Computed properties of Be3ZnTeS3 (R3m)

Be3ZnTeS3 was derived from Be3ZnTe4 (P-43m; itself a constructed crystal) by replacing 75% of the Te by S in an ordered pattern.

How was it computed?
VASP relaxed the cell in PBEsol, with PBE PAW potentials (Be, S, Zn, Te), a 450 eV cutoff, Gaussian smearing of 0.02 eV. A copy was also relaxed with the hybrid HSE06 (VASP) and the machine-learned potential PET-MAD-S 1.6.

Computing times, on virtual CPUs of a shared Intel Xeon server
Method | k-points | One run
PBEsol (VASP) | 5×5×5 | not given
r2SCAN (GPAW) | 5×5×5 | 82 s on 2 CPUs
B1WC (VASP) | 3×3×3 | not given
HSE06 (VASP) | 3×3×3 | not given
PET-MAD-S 1.6 | n/a | under 1 s on 1 CPU
One run is the wall time to compute the 8-atom cell from scratch, at fixed geometry with those k-points, plus any analysis of its bands, orbitals and charges, which differs between methods. Semilocal runs correct the energies, forces and stresses of B1WC (VASP) and HSE06 (VASP) for a coarse k-mesh, and a single run's time leaves them out.

Spin-orbit coupling is left out of the properties listed below, though the crystal holds Te. The formation energy's elemental references include the S8 molecule. The HSE06 k-mesh is coarse, which can put its gap about 0.05 eV off.

Where are the atoms?
The crystal is trigonal (R3m). Its primitive cell in extended XYZ format, in Å:
8
Lattice="5.1701 0.0066 -0.0066 0.0066 5.1701 0.0066 -0.0066 0.0066 5.1701" pbc="T T T"
Be 0.086 2.671 2.505
Be 2.505 5.091 2.505
Be 2.505 2.671 0.086
Zn 0.1 5.077 0.1
S 1.354 1.38 1.354
S 1.354 3.822 3.797
S 3.797 3.822 1.354
Te 3.821 1.356 3.821

What does the calculation predict?
Property | Method and value
Band gap (eV) | PBEsol gives 1.44, HSE06 gives 2.44
Formation energy (eV/atom) | PBEsol gives −0.763, HSE06 gives −0.859, PET-MAD-S 1.6 gives −0.926
Volume per atom (Å³) | PBEsol gives 17.27, HSE06 gives 17.54, PET-MAD-S 1.6 gives 17.52
Mean static permittivity | PBEsol gives 8.7
Bulk modulus (GPa) | PBEsol gives 80, PET-MAD-S 1.6 gives 78

In PBEsol the gap is direct; the valence edge is mainly S p and Te p.

What is known of its stability?
At 0 K, PBEsol finds no imaginary vibration at the zone centre. Its PBEsol energy of mixing from Be3ZnTe4 and Be3ZnS4 in the P-43m structure is +74 meV/atom.